Relaxed structures: I4/mmm K2MgH4(001) on Ia-3 Lu2O3(110)

9 cells of K2MgH4(001) on 2 of Lu2O3(110), with [2-10] along [1-1-1]; the film is strained by +4.9% and −1.1% in the plane and −0.6% along its normal. The learned potential PET-MAD placed the film on the substrate, for up to three pairs of terminations. DFT then relaxed up to 6 Å on each side of the interface, with the rest of the substrate held and the rest of the film rigid, and the same atoms of each slab alone.

The interface (108 H, 54 K, 80 Lu, 27 Mg and 120 O atoms), relaxed in r2SCAN+rVV10:
389
Lattice="8.8676 0 0 2.9559 16.721 0 0 0 50.4" pbc="T T F"
O 0.826 4.126 7.02
O 6.737 12.486 7.02
O 3.718 2.289 7.103
O 9.63 10.649 7.103
Lu 4.181 0.213 7.25
O 6.438 5.718 7.242
Lu 10.093 8.573 7.25
O 3.482 14.079 7.242
O 2.374 6.754 7.261
O 8.286 15.115 7.261
Lu 1.488 2.146 7.424
Lu 7.4 10.507 7.424
Lu 4.46 6.322 7.461
Lu 10.372 14.682 7.461
O 2.187 0.006 7.643
O 8.203 1.874 7.611
Lu 7.667 4.028 7.602
O 8.099 8.367 7.643
O 5.247 10.235 7.611
Lu 4.711 12.388 7.602
Lu 1.667 5.172 8.692
Lu 7.579 13.532 8.692
O 5.077 0.771 9.031
O 3.911 5.049 9.002
Lu 7.207 7.018 9.021
O 5.08 7.588 8.973
O 2.121 9.131 9.031
O 9.822 13.41 9.002
Lu 4.251 15.379 9.021
O 10.992 15.949 8.973
Lu 4.254 2.891 9.106
Lu 10.166 11.251 9.106
O 1.996 2.998 9.301
O 6.369 3.281 9.269
O 8.43 5.22 9.258
O 7.908 11.359 9.301
O 3.413 11.641 9.269
O 5.474 13.58 9.258
Lu 7.225 1.225 9.366
Lu 4.269 9.585 9.366
O 8.15 8.261 10.621
O 5.194 16.621 10.621
O 1.968 6.208 10.699
Lu 4.228 6.411 10.749
O 7.879 14.569 10.699
Lu 10.139 14.771 10.749
O 8.433 2.232 10.894
O 5.477 10.593 10.894
Lu 7.402 4.191 10.965
O 6.359 6.129 11.041
Lu 10.34 8.357 10.98
Lu 4.446 12.552 10.965
O 3.403 14.489 11.041
Lu 7.384 16.717 10.98
Lu 1.685 1.959 11.193
O 3.935 2.155 11.2
Lu 7.597 10.319 11.193
O 9.847 10.516 11.2
O 6.63 0.071 11.306
O 3.674 8.432 11.306
O 6.361 3.132 12.628
O 3.927 5.407 12.636
Lu 7.586 7.177 12.551
O 3.405 11.492 12.628
O 9.839 13.767 12.636
Lu 4.63 15.537 12.551
O 8.419 5.082 12.712
O 5.463 13.442 12.712
Lu 7.586 1.322 12.791
Lu 1.674 5.503 12.791
Lu 4.63 9.683 12.791
Lu 7.586 13.863 12.791
O 1.985 3.361 12.87
O 9.7 7.595 12.947
O 7.896 11.721 12.87
O 6.744 15.955 12.947
O 0.832 0.77 12.955
Lu 4.238 3.274 13.032
O 6.744 9.131 12.955
Lu 10.15 11.634 13.032
O 3.788 8.356 14.282
O 9.7 16.716 14.282
Lu 7.194 4.319 14.361
O 6.615 6.504 14.367
Lu 4.238 12.679 14.361
O 3.659 14.865 14.367
O 3.659 1.77 14.517
O 9.571 10.13 14.517
Lu 1.478 2.09 14.602
Lu 4.434 6.27 14.602
Lu 7.39 10.451 14.602
Lu 10.346 14.631 14.602
O 8.164 2.41 14.687
O 5.208 10.771 14.687
O 2.252 6.037 14.836
Lu 1.674 8.222 14.842
O 8.164 14.397 14.836
Lu 7.586 16.582 14.842
O 5.079 4.185 14.921
O 10.991 12.545 14.921
Lu 7.586 0.906 16.172
O 2.123 3.41 16.248
Lu 4.63 9.267 16.172
O 8.035 11.77 16.248
O 0.971 0.819 16.333
O 8.035 4.946 16.256
O 6.883 9.18 16.333
O 5.079 13.306 16.256
Lu 4.238 2.858 16.412
Lu 7.194 7.038 16.412
Lu 10.15 11.219 16.412
Lu 4.238 15.399 16.412
O 9.316 7.459 16.491
O 6.361 15.82 16.491
O 5.463 1.048 16.576
O 4.941 7.134 16.568
O 2.507 9.409 16.576
O 10.852 15.495 16.568
Lu 1.282 5.364 16.652
Lu 7.194 13.724 16.652
O 5.208 4.094 17.902
O 2.252 12.454 17.902
O 7.896 2.046 17.987
Lu 1.282 2.229 17.982
O 4.941 10.406 17.987
Lu 7.194 10.589 17.982
O 2.507 6.411 18.137
O 8.419 14.771 18.137
Lu 4.434 0 18.222
Lu 7.39 4.18 18.222
Lu 1.478 8.361 18.222
Lu 4.434 12.541 18.222
O 3.405 1.95 18.307
O 9.316 10.31 18.307
O 9.571 4.267 18.542
Lu 4.63 6.132 18.462
O 6.883 6.315 18.457
O 6.615 12.627 18.542
Lu 10.542 14.492 18.462
O 3.927 14.675 18.457
Lu 4.658 3.001 19.744
Lu 10.54 11.373 19.808
O 0.963 1.18 19.862
O 9.317 7.309 19.867
O 6.885 9.598 19.883
O 6.331 15.666 19.859
O 5.466 0.885 19.955
Lu 7.588 1.305 20.013
Lu 1.714 5.502 20.018
O 2.511 9.272 19.954
Lu 4.627 9.712 20.024
Lu 7.577 13.857 20.022
O 4.957 7.569 20.079
O 10.834 15.882 20.129
O 6.77 3.418 20.178
O 3.83 4.961 20.184
Lu 7.19 7.476 20.221
O 3.796 11.808 20.23
O 9.673 13.31 20.204
Lu 4.183 15.779 20.268
O 3.603 2.274 21.452
O 0.936 4.136 21.508
Lu 4.2 0.094 21.579
Lu 10.156 8.48 21.59
O 9.552 10.653 21.608
O 6.7 12.518 21.556
O 6.659 5.976 21.719
Lu 1.461 2.058 21.845
O 3.564 14.307 21.827
Lu 4.458 6.315 21.862
O 2.286 6.596 21.889
Lu 7.357 10.437 21.876
O 8.09 14.925 21.931
Lu 10.246 14.604 21.982
O 8.17 1.874 22.054
Lu 7.643 4.076 22.069
O 5.177 10.189 22.086
O 8.052 8.365 22.203
Lu 4.543 12.402 22.236
O 5.042 16.697 22.192
Lu 4.241 2.917 23.319
Lu 1.794 4.983 23.328
Lu 7.489 13.343 23.329
O 3.94 4.956 23.355
O 4.988 0.847 23.453
O 6.353 3.283 23.522
Lu 7.282 6.979 23.499
O 5.23 7.581 23.525
O 2.073 9.024 23.513
O 9.662 13.228 23.516
O 10.906 16.045 23.509
Lu 10.054 11.145 23.64
Lu 4.106 15.473 23.553
Lu 6.977 1.243 23.695
O 8.592 5.351 23.695
Lu 4.086 9.39 23.726
O 3.356 11.442 23.723
O 2.109 2.869 23.756
O 7.829 11.226 23.819
O 5.462 13.85 23.815
H 4.172 16.639 25.522
K 5.062 5.708 25.604
K 8.873 3.562 25.708
H 2.301 5.073 25.683
H 7.675 7.104 25.728
H 6.771 1.832 25.811
K 3.598 1.082 25.86
K 1.629 7.73 25.852
H 4.352 8.997 25.895
K 7.101 9.788 25.983
H 9.85 10.535 26.021
K 10.357 16.045 26.22
H 7.708 15.392 26.349
K 3.566 11.509 26.361
K 8.818 12.964 26.416
H 6.189 12.121 26.531
H 2.575 13.825 26.545
K 5.22 14.442 26.486
H 4.469 3.554 27.421
H 7.081 4.541 27.551
Mg 2.592 4.662 27.604
H 1.828 2.648 27.668
Mg 6.348 2.561 27.734
H 9.634 5.609 27.749
H 3.501 6.56 27.709
Mg 7.879 6.579 27.737
H 6.102 7.446 27.866
H 8.818 8.403 27.903
H 5.516 0.791 28.021
H 8.188 1.683 27.978
Mg 4.388 8.432 27.964
H 2.604 9.294 28.035
H 5.827 16.638 28.135
Mg 1.078 0.809 28.163
H 5.266 10.181 28.229
Mg 9.727 10.212 28.15
H 7.97 11.093 28.254
H 3.265 15.748 28.325
Mg 7.723 15.66 28.265
Mg 6.144 11.995 28.389
H 10.547 12.01 28.37
Mg 2.504 13.855 28.418
H 9.533 14.76 28.387
H 4.324 12.943 28.496
H 6.926 13.856 28.501
H 2.695 4.587 29.614
K 5.301 5.493 29.647
H 6.288 2.837 29.748
K 8.902 3.75 29.715
K 3.724 1.924 29.817
H 7.899 6.408 29.776
K 1.724 7.31 29.804
H 4.359 8.189 29.969
K 7.051 9.121 29.982
K 7.327 0.051 30.06
H 1.114 1.069 30.089
H 9.718 9.997 30.128
K 3.469 10.977 30.128
K 8.746 12.881 30.185
K 5.095 14.88 30.172
H 7.668 15.924 30.196
H 6.171 11.837 30.297
H 2.467 13.917 30.321
K 1.105 0.872 32.844
H 3.732 1.804 32.79
K 6.36 2.73 32.844
H 8.987 3.662 32.79
K 2.747 4.587 32.844
H 5.375 5.519 32.79
K 8.002 6.445 32.844
H 1.762 7.377 32.79
K 4.389 8.303 32.844
H 7.017 9.235 32.79
K 9.644 10.161 32.844
H 3.404 11.093 32.79
K 6.031 12.019 32.844
H 8.659 12.951 32.79
K 11.286 13.877 32.844
H 5.046 14.809 32.79
K 7.674 15.735 32.844
H 10.301 16.667 32.79
H 5.538 0.868 34.776
Mg 3.734 1.8 34.775
H 8.168 1.798 34.773
H 1.925 2.726 34.776
H 4.555 3.656 34.773
Mg 8.989 3.658 34.775
H 7.18 4.584 34.776
Mg 5.376 5.516 34.775
H 9.81 5.514 34.773
H 3.567 6.442 34.776
Mg 1.763 7.373 34.775
H 6.198 7.372 34.773
H 8.822 8.3 34.776
H 2.585 9.23 34.773
Mg 7.018 9.231 34.775
H 5.209 10.158 34.776
Mg 3.405 11.089 34.775
H 7.84 11.088 34.773
H 10.464 12.016 34.776
H 4.227 12.946 34.773
Mg 8.66 12.947 34.775
H 6.851 13.874 34.776
Mg 5.047 14.805 34.775
H 9.482 14.804 34.773
H 3.239 15.732 34.776
H 5.869 16.662 34.773
Mg 10.302 16.663 34.775
K 1.104 0.871 36.705
K 6.359 2.729 36.705
K 2.747 4.587 36.705
K 8.001 6.445 36.705
K 4.389 8.303 36.705
K 9.644 10.161 36.705
K 6.031 12.019 36.705
K 11.286 13.877 36.705
K 7.673 15.734 36.705
H 3.731 1.804 36.76
H 8.986 3.662 36.76
H 5.373 5.52 36.76
H 1.76 7.377 36.76
H 7.015 9.235 36.76
H 3.403 11.093 36.76
H 8.658 12.951 36.76
H 5.045 14.809 36.76
H 10.3 16.667 36.76
H 1.102 0.872 39.448
H 6.357 2.73 39.448
H 2.744 4.588 39.448
H 7.999 6.445 39.448
H 4.386 8.303 39.448
H 9.641 10.161 39.448
H 6.028 12.019 39.448
H 11.283 13.877 39.448
H 7.67 15.735 39.448
K 3.726 1.797 39.522
K 8.981 3.655 39.522
K 5.368 5.513 39.522
K 1.756 7.371 39.522
K 7.01 9.229 39.522
K 3.398 11.086 39.522
K 8.653 12.944 39.522
K 5.04 14.802 39.522
K 10.295 16.66 39.522
Mg 1.106 0.873 41.436
H 5.54 0.872 41.421
H 8.167 1.806 41.419
H 1.928 2.73 41.421
Mg 6.361 2.731 41.436
H 4.554 3.663 41.419
Mg 2.748 4.589 41.436
H 7.183 4.588 41.421
H 9.809 5.521 41.419
H 3.57 6.446 41.421
Mg 8.003 6.447 41.436
H 6.196 7.379 41.419
Mg 4.391 8.305 41.436
H 8.825 8.304 41.421
H 2.583 9.237 41.419
H 5.212 10.162 41.421
Mg 9.646 10.163 41.436
H 7.838 11.095 41.419
Mg 6.033 12.02 41.436
H 10.467 12.02 41.421
H 4.226 12.953 41.419
H 6.854 13.877 41.421
Mg 11.288 13.878 41.436
H 9.48 14.811 41.419
H 3.241 15.735 41.421
Mg 7.675 15.736 41.436
H 5.868 16.669 41.419
H 1.097 0.868 43.399
K 3.728 1.796 43.352
H 6.352 2.726 43.399
K 8.983 3.654 43.352
H 2.74 4.584 43.399
K 5.37 5.512 43.352
H 7.995 6.442 43.399
K 1.757 7.37 43.352
H 4.382 8.3 43.399
K 7.012 9.228 43.352
H 9.637 10.158 43.399
K 3.4 11.086 43.352
H 6.024 12.016 43.399
K 8.655 12.944 43.352
H 11.279 13.873 43.399
K 5.042 14.801 43.352
H 7.666 15.731 43.399
K 10.297 16.659 43.352

The strained slab of I4/mmm K2MgH4(001) alone (108 H, 54 K and 27 Mg atoms), relaxed in r2SCAN+rVV10:
189
Lattice="8.8676 0 0 2.9559 16.721 0 0 0 30.24" pbc="T T F"
H 1.099 0.861 6.507
H 6.352 2.724 6.507
H 2.74 4.582 6.511
H 7.993 6.442 6.511
H 4.382 8.296 6.509
H 9.638 10.153 6.51
H 6.026 12.012 6.508
H 11.282 13.867 6.511
H 7.669 15.726 6.506
K 3.728 1.795 6.56
K 8.983 3.654 6.561
K 5.368 5.511 6.563
K 1.751 7.378 6.562
K 7.014 9.222 6.564
K 3.399 11.084 6.561
K 8.655 12.94 6.561
K 5.043 14.8 6.561
K 10.298 16.654 6.562
Mg 1.106 0.863 8.471
H 5.535 0.868 8.486
H 8.162 1.794 8.487
H 1.922 2.725 8.488
Mg 6.356 2.726 8.472
H 4.547 3.656 8.486
Mg 2.743 4.584 8.474
H 7.178 4.582 8.492
H 9.803 5.513 8.49
H 3.563 6.443 8.492
Mg 8.002 6.442 8.477
H 6.191 7.371 8.49
Mg 4.386 8.299 8.475
H 8.82 8.299 8.491
H 2.577 9.23 8.489
H 5.208 10.157 8.488
Mg 9.643 10.159 8.475
H 7.832 11.086 8.485
Mg 6.03 12.015 8.472
H 10.462 12.017 8.489
H 4.22 12.945 8.488
H 6.851 13.87 8.489
Mg 11.285 13.871 8.475
H 9.478 14.804 8.486
H 3.239 15.728 8.489
Mg 7.675 15.732 8.47
H 5.864 16.659 8.485
K 3.73 1.796 10.373
H 6.356 2.724 10.45
K 8.985 3.648 10.375
K 5.37 5.513 10.375
K 1.758 7.372 10.375
K 7.01 9.232 10.374
K 3.402 11.087 10.375
K 8.655 12.944 10.373
K 5.043 14.803 10.374
H 7.672 15.735 10.449
K 10.297 16.662 10.373
H 1.104 0.871 10.45
H 2.744 4.586 10.452
H 7.999 6.446 10.454
H 4.384 8.303 10.453
H 9.64 10.161 10.452
H 6.03 12.018 10.451
H 11.282 13.875 10.452
H 3.728 1.801 13.125
H 8.983 3.659 13.125
H 5.371 5.517 13.125
H 1.758 7.375 13.125
H 7.013 9.232 13.125
H 3.4 11.09 13.125
H 8.655 12.948 13.125
H 5.042 14.806 13.125
H 10.297 16.664 13.125
K 1.101 0.869 13.179
K 6.356 2.727 13.179
K 2.743 4.585 13.179
K 7.998 6.443 13.179
K 4.385 8.3 13.179
K 9.64 10.158 13.179
K 6.027 12.016 13.179
K 11.282 13.874 13.179
K 7.67 15.732 13.179
H 5.534 0.866 15.111
Mg 3.73 1.797 15.109
H 8.164 1.796 15.108
H 1.921 2.724 15.111
H 4.551 3.654 15.108
Mg 8.985 3.655 15.109
H 7.176 4.582 15.111
Mg 5.372 5.513 15.109
H 9.806 5.512 15.108
H 3.563 6.439 15.111
Mg 1.759 7.371 15.109
H 6.194 7.37 15.108
H 8.818 8.297 15.111
H 2.581 9.227 15.108
Mg 7.014 9.229 15.109
H 5.205 10.155 15.111
Mg 3.401 11.087 15.109
H 7.836 11.085 15.108
H 10.46 12.013 15.111
H 4.223 12.943 15.108
Mg 8.656 12.944 15.109
H 6.847 13.871 15.111
Mg 5.043 14.802 15.109
H 9.478 14.801 15.108
H 3.235 15.729 15.111
H 5.865 16.659 15.108
Mg 10.298 16.66 15.109
K 1.1 0.868 17.04
K 6.355 2.726 17.04
K 2.743 4.584 17.04
K 7.997 6.442 17.04
K 4.385 8.3 17.04
K 9.64 10.158 17.04
K 6.027 12.016 17.04
K 11.282 13.874 17.04
K 7.669 15.732 17.04
H 3.727 1.801 17.094
H 8.982 3.659 17.094
H 5.369 5.517 17.094
H 1.756 7.375 17.094
H 7.011 9.233 17.094
H 3.399 11.091 17.094
H 8.653 12.948 17.094
H 5.041 14.806 17.094
H 10.296 16.664 17.094
H 1.098 0.869 19.783
H 6.353 2.727 19.783
H 2.74 4.585 19.783
H 7.995 6.443 19.783
H 4.382 8.3 19.783
H 9.637 10.158 19.783
H 6.024 12.016 19.783
H 11.279 13.874 19.783
H 7.666 15.732 19.783
K 3.722 1.794 19.856
K 8.977 3.652 19.856
K 5.364 5.51 19.856
K 1.752 7.368 19.856
K 7.006 9.226 19.856
K 3.394 11.084 19.856
K 8.649 12.942 19.856
K 5.036 14.8 19.856
K 10.291 16.657 19.856
Mg 1.102 0.87 21.771
H 5.536 0.87 21.755
H 8.163 1.803 21.753
H 1.924 2.727 21.755
Mg 6.357 2.728 21.771
H 4.55 3.661 21.753
Mg 2.744 4.586 21.771
H 7.178 4.585 21.755
H 9.805 5.519 21.753
H 3.566 6.443 21.755
Mg 7.999 6.444 21.771
H 6.192 7.376 21.753
Mg 4.387 8.302 21.771
H 8.821 8.301 21.755
H 2.579 9.234 21.753
H 5.208 10.159 21.755
Mg 9.642 10.16 21.771
H 7.834 11.092 21.753
Mg 6.029 12.018 21.771
H 10.463 12.017 21.755
H 4.222 12.95 21.753
H 6.85 13.875 21.755
Mg 11.284 13.876 21.771
H 9.476 14.808 21.753
H 3.237 15.733 21.755
Mg 7.671 15.733 21.771
H 5.864 16.666 21.753
H 1.093 0.865 23.734
K 3.724 1.794 23.687
H 6.348 2.723 23.734
K 8.979 3.651 23.687
H 2.736 4.581 23.734
K 5.366 5.509 23.687
H 7.991 6.439 23.734
K 1.753 7.367 23.687
H 4.378 8.297 23.734
K 7.008 9.225 23.687
H 9.633 10.155 23.734
K 3.396 11.083 23.687
H 6.02 12.013 23.734
K 8.65 12.941 23.687
H 11.275 13.871 23.734
K 5.038 14.799 23.687
H 7.662 15.729 23.734
K 10.293 16.657 23.687

The interface (108 H, 54 K, 80 Lu, 27 Mg and 120 O atoms), relaxed in r2SCAN+rVV10:
389
Lattice="8.8676 0 0 2.9559 16.721 0 0 0 50.4" pbc="T T F"
O 4.967 0.748 7.082
O 5.231 7.742 7.083
O 2.011 9.109 7.082
O 11.143 16.103 7.083
Lu 1.667 4.94 7.155
O 3.803 4.956 7.16
Lu 7.579 13.3 7.155
O 9.715 13.316 7.16
Lu 4.214 2.812 7.347
O 8.43 5.33 7.25
Lu 10.126 11.172 7.347
O 5.474 13.69 7.25
O 1.951 2.932 7.424
Lu 7.16 7.018 7.368
O 7.863 11.293 7.424
Lu 4.204 15.379 7.368
Lu 7.052 1.133 7.527
O 6.278 3.157 7.475
Lu 4.097 9.493 7.527
O 3.322 11.518 7.475
Lu 4.241 6.384 8.661
O 8.125 8.266 8.692
Lu 10.153 14.745 8.661
O 5.17 16.627 8.692
O 1.949 6.173 8.822
O 7.861 14.533 8.822
Lu 7.43 4.136 8.912
Lu 4.474 12.496 8.912
O 8.403 2.188 8.977
Lu 10.312 8.334 8.996
O 5.447 10.548 8.977
Lu 7.356 16.694 8.996
O 6.373 6.112 9.09
O 3.417 14.472 9.09
Lu 1.635 1.945 9.294
O 3.904 2.103 9.337
Lu 7.547 10.306 9.294
O 9.816 10.463 9.337
O 6.568 0.085 9.353
O 3.612 8.445 9.353
O 6.369 3.146 10.703
O 3.954 5.439 10.675
Lu 7.58 7.152 10.654
O 3.413 11.507 10.703
O 9.866 13.799 10.675
Lu 4.625 15.513 10.654
O 8.422 5.077 10.796
O 5.466 13.438 10.796
Lu 7.564 1.327 10.866
Lu 1.678 5.506 10.888
Lu 4.608 9.688 10.866
Lu 7.59 13.867 10.888
O 1.973 3.367 10.956
O 9.675 7.6 11.039
O 7.885 11.727 10.956
O 6.719 15.96 11.039
O 0.82 0.745 11.052
Lu 4.249 3.291 11.104
O 6.732 9.106 11.052
Lu 10.161 11.652 11.104
O 3.788 8.356 12.377
O 9.7 16.716 12.377
Lu 7.194 4.319 12.457
O 6.615 6.504 12.462
Lu 4.238 12.679 12.457
O 3.659 14.865 12.462
O 3.659 1.77 12.612
O 9.571 10.13 12.612
Lu 1.478 2.09 12.697
Lu 4.434 6.27 12.697
Lu 7.39 10.451 12.697
Lu 10.346 14.631 12.697
O 8.164 2.41 12.782
O 5.208 10.771 12.782
O 2.252 6.037 12.932
Lu 1.674 8.222 12.937
O 8.164 14.397 12.932
Lu 7.586 16.582 12.937
O 5.079 4.185 13.017
O 10.991 12.545 13.017
Lu 7.586 0.906 14.267
O 2.123 3.41 14.343
Lu 4.63 9.267 14.267
O 8.035 11.77 14.343
O 0.971 0.819 14.428
O 8.035 4.946 14.351
O 6.883 9.18 14.428
O 5.079 13.306 14.351
Lu 4.238 2.858 14.507
Lu 7.194 7.038 14.507
Lu 10.15 11.219 14.507
Lu 4.238 15.399 14.507
O 9.316 7.459 14.586
O 6.361 15.82 14.586
O 5.463 1.048 14.671
Lu 1.282 5.364 14.747
O 4.941 7.134 14.663
O 2.507 9.409 14.671
Lu 7.194 13.724 14.747
O 10.852 15.495 14.663
O 5.208 4.094 15.997
O 2.252 12.454 15.997
O 7.896 2.046 16.082
Lu 1.282 2.229 16.077
O 4.941 10.406 16.082
Lu 7.194 10.589 16.077
O 2.507 6.411 16.232
O 8.419 14.771 16.232
Lu 4.434 0 16.317
Lu 7.39 4.18 16.317
Lu 1.478 8.361 16.317
Lu 4.434 12.541 16.317
O 3.405 1.95 16.402
O 9.316 10.31 16.402
O 9.571 4.267 16.637
Lu 4.63 6.132 16.557
O 6.883 6.315 16.552
O 6.615 12.627 16.637
Lu 10.542 14.492 16.557
O 3.927 14.675 16.552
Lu 4.63 2.997 17.887
Lu 10.542 11.357 17.887
O 5.463 0.901 18.048
O 0.971 1.226 17.971
O 9.316 7.312 17.963
O 2.507 9.262 18.048
O 6.883 9.587 17.971
O 6.361 15.672 17.963
Lu 7.586 1.322 18.127
Lu 1.674 5.503 18.127
Lu 4.63 9.683 18.127
Lu 7.586 13.863 18.127
O 4.941 7.541 18.206
O 10.852 15.902 18.206
O 6.744 3.414 18.283
O 3.788 4.951 18.291
O 3.788 11.775 18.283
O 9.7 13.311 18.291
Lu 7.194 7.454 18.367
Lu 4.238 15.814 18.367
O 0.769 4.189 19.599
O 6.783 12.534 19.629
Lu 4.211 0.142 19.692
O 3.608 2.308 19.665
Lu 10.154 8.506 19.664
O 9.597 10.689 19.693
Lu 1.433 2.08 19.908
O 6.61 5.96 19.88
Lu 4.429 6.274 19.906
Lu 7.425 10.441 19.945
O 3.669 14.302 19.866
Lu 10.364 14.649 19.933
O 2.23 6.593 20.002
O 8.188 14.973 20.006
O 8.126 1.849 20.175
Lu 7.55 4.035 20.164
O 5.251 10.227 20.195
Lu 4.689 12.398 20.154
O 2.09 -0.001 20.273
O 8.041 8.346 20.278
Lu 1.611 5.088 21.487
O 2.284 9.197 21.453
Lu 7.688 13.49 21.522
O 4.997 0.775 21.596
O 3.846 4.972 21.567
O 5.067 7.588 21.574
O 10.989 15.956 21.634
Lu 4.135 2.836 21.734
Lu 10.295 11.285 21.711
O 9.892 13.399 21.654
O 6.262 3.253 21.796
Lu 4.212 15.384 21.813
O 1.902 2.946 21.851
Lu 7.178 7.04 21.869
O 8.037 11.34 21.886
O 3.579 11.653 21.923
O 5.55 13.638 21.876
Lu 7.148 1.173 22.047
O 8.321 5.168 21.991
Lu 4.407 9.592 22.159
Lu 4.128 6.454 23.122
O 1.934 6.288 23.175
Lu 1.58 8.38 23.216
O 8.236 8.374 23.186
O 7.927 14.597 23.342
Lu 10.154 14.854 23.338
O 5.09 16.659 23.298
Lu 7.149 4.133 23.423
Lu 4.705 12.619 23.443
Lu 4.395 0.016 23.541
O 8.347 2.335 23.465
Lu 1.59 1.899 23.638
O 6.113 5.958 23.606
O 5.73 10.692 23.559
O 3.334 14.203 23.558
O 3.75 2.165 23.734
Lu 7.881 10.336 23.696
O 10.027 10.49 23.687
O 6.508 0.084 23.776
O 3.623 8.392 23.796
H 6.453 3.924 25.697
H 5.189 12.909 25.707
H 10.433 14.717 25.745
K 4.348 15.614 25.69
H 1.142 2.194 25.802
K 2.38 11.873 25.83
H 7.11 16.694 25.802
K 7.102 1.26 25.867
H 8.428 11.121 25.857
K 8.833 5.318 26.014
K 7.855 13.947 25.952
K 3.617 3.236 26.063
K 5.05 7.061 26.124
H 2.56 5.939 26.22
H 7.594 7.846 26.322
K 6.022 10.296 26.294
K 10.187 8.569 26.378
H 3.67 9.51 26.481
H 8.711 0.143 27.702
Mg 4.219 0.141 27.782
H 5.239 2.067 27.797
H 3.53 14.027 27.828
Mg 10.631 14.947 27.778
H 6.184 14.966 27.822
H 8.911 15.912 27.819
H 2.552 1.156 27.884
Mg 0.829 2.084 27.854
H 7.921 3.009 27.87
H 9.719 13.1 27.872
H 1.639 3.932 27.971
Mg 6.149 3.934 27.957
H 4.341 4.855 28.019
H 6.873 5.762 28.032
H 7.079 12.243 28.019
Mg 5.292 13.151 28.024
Mg 2.448 5.793 28.131
Mg 8.87 11.327 28.14
H 9.431 6.731 28.174
Mg 7.532 7.676 28.204
H 10.687 10.458 28.153
H 4.536 11.368 28.203
H 5.646 8.563 28.306
Mg 3.759 9.506 28.306
H 8.205 9.533 28.303
H 3.083 7.648 28.366
H 4.249 0.154 29.812
K 6.931 1.057 29.751
H 10.691 15.049 29.802
K 4.488 15.998 29.77
H 0.728 1.971 29.86
K 3.415 2.9 29.865
H 6.085 3.798 29.946
K 8.667 4.757 29.941
K 2.704 12.355 29.943
K 8.023 14.188 29.867
K 4.993 6.582 30.03
H 5.346 13.322 29.995
H 2.426 5.596 30.083
H 7.547 7.537 30.141
K 10.069 8.567 30.094
K 6.37 10.498 30.075
H 8.923 11.517 30.093
H 3.726 9.644 30.204
H 6.846 1.114 32.724
H 3.233 2.971 32.724
H 8.488 4.829 32.724
H 4.875 6.687 32.724
H 10.13 8.545 32.724
H 6.517 10.403 32.724
H 2.904 12.261 32.724
H 8.159 14.119 32.724
H 4.547 15.977 32.724
K 4.218 0.182 32.778
K 0.605 2.039 32.778
K 5.86 3.897 32.778
K 2.247 5.755 32.778
K 7.502 7.613 32.778
K 3.89 9.471 32.778
K 9.145 11.329 32.778
K 5.532 13.187 32.778
K 10.787 15.045 32.778
H 8.651 0.178 34.71
H 2.413 1.108 34.707
Mg 6.847 1.11 34.708
H 5.038 2.036 34.71
Mg 3.234 2.968 34.708
H 7.668 2.966 34.707
H 1.425 3.894 34.71
H 4.056 4.824 34.707
Mg 8.489 4.825 34.708
H 6.68 5.752 34.71
Mg 4.876 6.683 34.708
H 9.311 6.682 34.707
H 3.067 7.61 34.71
H 5.698 8.54 34.707
Mg 10.131 8.541 34.708
H 8.322 9.468 34.71
H 2.085 10.398 34.707
Mg 6.518 10.399 34.708
H 4.709 11.326 34.71
Mg 2.905 12.257 34.708
H 7.34 12.256 34.707
H 9.964 13.184 34.71
H 3.727 14.114 34.707
Mg 8.16 14.115 34.708
H 6.352 15.041 34.71
Mg 4.548 15.973 34.708
H 8.982 15.972 34.707
K 4.217 0.181 36.639
K 0.605 2.039 36.639
K 5.86 3.897 36.639
K 2.247 5.755 36.639
K 7.502 7.613 36.639
K 3.889 9.471 36.639
K 9.144 11.329 36.639
K 5.531 13.186 36.639
K 10.786 15.044 36.639
H 6.844 1.114 36.693
H 3.231 2.972 36.693
H 8.486 4.83 36.693
H 4.873 6.687 36.693
H 10.128 8.545 36.693
H 6.516 10.403 36.693
H 2.903 12.261 36.693
H 8.158 14.119 36.693
H 4.545 15.977 36.693
H 4.215 0.182 39.382
H 0.602 2.039 39.382
H 5.857 3.897 39.382
H 2.244 5.755 39.382
H 7.499 7.613 39.382
H 3.886 9.471 39.382
H 9.141 11.329 39.382
H 5.528 13.187 39.382
H 10.783 15.045 39.382
K 6.839 1.107 39.455
K 3.226 2.965 39.455
K 8.481 4.823 39.455
K 4.869 6.68 39.455
K 10.123 8.538 39.455
K 6.511 10.396 39.455
K 2.898 12.254 39.455
K 8.153 14.112 39.455
K 4.54 15.97 39.455
Mg 4.219 0.183 41.37
H 8.653 0.182 41.354
H 2.412 1.115 41.352
Mg 0.607 2.041 41.37
H 5.041 2.04 41.354
H 7.667 2.973 41.352
H 1.428 3.898 41.354
Mg 5.862 3.899 41.37
H 4.054 4.831 41.352
Mg 2.249 5.757 41.37
H 6.683 5.756 41.354
H 9.309 6.689 41.352
H 3.07 7.614 41.354
Mg 7.504 7.615 41.37
H 5.697 8.547 41.352
Mg 3.891 9.472 41.37
H 8.325 9.471 41.354
H 2.084 10.405 41.352
H 4.712 11.329 41.354
Mg 9.146 11.33 41.37
H 7.339 12.263 41.352
Mg 5.533 13.188 41.37
H 9.967 13.187 41.354
H 3.726 14.121 41.352
H 6.354 15.045 41.354
Mg 10.788 15.046 41.37
H 8.981 15.978 41.352
H 4.21 0.178 43.333
K 6.841 1.106 43.286
H 0.598 2.036 43.333
K 3.228 2.964 43.286
H 5.853 3.894 43.333
K 8.483 4.822 43.286
H 2.24 5.752 43.333
K 4.87 6.68 43.286
H 7.495 7.61 43.333
K 10.125 8.538 43.286
H 3.882 9.468 43.333
K 6.513 10.396 43.286
H 9.137 11.325 43.333
K 2.9 12.254 43.286
H 5.524 13.183 43.333
K 8.155 14.111 43.286
H 10.779 15.041 43.333
K 4.542 15.969 43.286
